Relaxed structures from a DFT study of the aqueous oxidation of the Si-Si bond of SiH2-SiH2 in the ring SiH2(SiH2)3 (a cluster model of amorphous silicon) by HO2⁻; 3 further explicit waters, multistep oxidation

They can include metastable forms and fragments. Learned potentials proposed many of the starting structures.

The reactants' complex (15 H, 5 O and 4 Si atoms, charge -1, singlet), relaxed in B3LYP-D4 in a continuum of water:
24
pbc="F F F"
Si 2.261 0.554 -0.823
Si 2.385 -1.316 0.611
Si 0.586 -2.323 -0.536
Si 0.401 -0.415 -1.918
O -0.291 0.066 0.928
O -0.37 -0.197 2.365
O -3.197 2.21 -0.201
O -0.645 2.635 0.86
O -2.784 -0.504 0.371
H 3.45 0.677 -1.719
H 2.063 1.882 -0.185
H 3.673 -2.067 0.517
H 2.192 -1.045 2.065
H 1.044 -3.518 -1.315
H -0.594 -2.769 0.247
H 0.668 -0.698 -3.36
H -0.871 0.348 -1.853
H 0.538 -0.47 2.584
H -2.31 2.489 0.123
H -3.173 1.235 -0.066
H -0.453 1.633 0.873
H 0.037 3.014 0.287
H -2.807 -1.089 -0.4
H -1.799 -0.331 0.544

The products' complex (15 H, 5 O and 4 Si atoms, charge -1, singlet), relaxed in B3LYP-D4 in a continuum of water:
24
pbc="F F F"
Si 1.598 1.517 1.762
Si 0.924 -0.465 2.834
Si -0.88 -1.431 1.669
Si 1.826 1.098 -0.55
O 0.479 0.389 -1.104
O -0.489 -1.652 0.077
O -2.01 -2.104 -2.248
O -1.815 1.729 -0.681
O -0.349 -0.207 -3.527
H 0.543 2.545 2
H 2.855 2.029 2.386
H 0.535 -0.22 4.253
H 2.064 -1.427 2.844
H -2.078 -0.55 1.808
H -1.242 -2.765 2.217
H 3.047 0.25 -0.736
H 2.121 2.386 -1.255
H -0.072 -0.842 -0.404
H -1.577 -2.04 -1.369
H -1.502 -1.46 -2.789
H -2.196 1.347 0.123
H -0.961 1.233 -0.819
H -0.84 0.561 -3.854
H 0.018 0.078 -2.636

An intermediate (15 H, 5 O and 4 Si atoms, charge -1, singlet), relaxed in B3LYP-D4 in a continuum of water:
24
pbc="F F F"
Si -1.036 -2.341 -1.23
Si 0.084 -2.328 0.843
Si 2.144 -1.173 0.618
Si -0.482 -0.369 -2.371
O -0.901 0.862 -1.273
O -0.338 2.138 -1.691
O -1.861 1.095 1.314
O 1.623 2.15 0.064
O 0.097 2.746 2.308
H -2.521 -2.471 -1.166
H -0.541 -3.44 -2.11
H -0.866 -1.627 1.77
H 0.039 -3.752 1.32
H 2.723 -2.14 -0.412
H 2.828 -1.783 1.84
H -1.199 -0.115 -3.649
H 0.976 -0.284 -2.639
H 0.446 2.204 -1.051
H -1.55 0.979 0.388
H -1.749 0.218 1.716
H 1.154 2.416 0.892
H 1.837 1.185 0.207
H -0.659 2.182 2.007
H -0.249 3.651 2.306

An intermediate (15 H, 5 O and 4 Si atoms, charge -1, singlet), relaxed in B3LYP-D4 in a continuum of water:
24
pbc="F F F"
Si 1.621 1.471 -1.448
Si 2.649 -0.219 -0.174
Si 1.118 -1.718 0.783
Si -0.221 0.574 -2.642
O 0.154 -0.767 1.815
O -0.802 -1.608 2.523
O -2.913 -1.416 0.955
O -0.774 1.845 1.718
O -2.566 0.974 -0.241
H 2.767 2.118 -2.172
H 1.216 2.512 -0.446
H 3.483 -1.091 -1.055
H 3.541 0.256 0.923
H 0.235 -2.376 -0.214
H 1.75 -2.779 1.61
H 0.56 -0.594 -3.237
H -0.124 1.496 -3.856
H -1.621 -1.533 1.937
H -2.821 -0.549 0.469
H -2.851 -2.098 0.268
H -0.09 2.377 1.282
H -0.38 0.947 1.788
H -1.963 0.796 -1.015
H -1.969 1.382 0.429

An intermediate (15 H, 5 O and 4 Si atoms, charge -1, singlet), relaxed in B3LYP-D4 in a continuum of water:
24
pbc="F F F"
Si 1.527 1.377 -0.522
Si 2.729 2.711 0.986
Si 0.915 2.323 2.444
Si 0.528 0.075 1.214
O 0.466 -1.358 0.059
O -0.104 -2.563 0.668
O -0.173 -1.568 -2.534
O -2.777 -2.171 0.308
O -2.875 -1.495 -2.337
H 2.176 0.722 -1.699
H 0.445 2.247 -1.082
H 3.974 2.003 1.41
H 3.133 4.067 0.512
H -0.019 3.482 2.21
H 1.307 2.483 3.889
H 1.432 -0.595 2.197
H -0.922 -0.031 1.554
H -1.082 -2.423 0.545
H 0.099 -1.445 -1.582
H 0.242 -0.835 -3.014
H -2.88 -1.915 -0.645
H -3.01 -1.373 0.806
H -1.895 -1.513 -2.498
H -3.237 -2.205 -2.888

An intermediate (15 H, 5 O and 4 Si atoms, charge -1, singlet), relaxed in B3LYP-D4 in a continuum of water:
24
pbc="F F F"
Si 2.379 2.924 0.972
Si 2.845 0.733 1.711
Si 0.365 0.145 1.222
Si 0.738 1.9 -0.353
O -2.163 -0.963 1.385
O -1.387 0.051 0.667
O -1.599 -3.23 -0.024
O -1.733 -2.372 -2.619
O -2.463 0.102 -1.787
H 1.732 3.766 2.022
H 3.372 3.787 0.266
H 3.495 0.724 3.069
H 3.944 0.246 0.801
H 0.596 -1.317 1.023
H 0.029 0.523 2.628
H -0.406 2.664 -0.94
H 1.457 1.286 -1.513
H -2.039 0.131 -0.885
H -1.595 -2.971 -0.981
H -0.675 -3.444 0.179
H -0.864 -2.33 -3.046
H -1.964 -1.429 -2.408
H -1.96 -1.793 0.874
H -2.103 0.865 -2.262
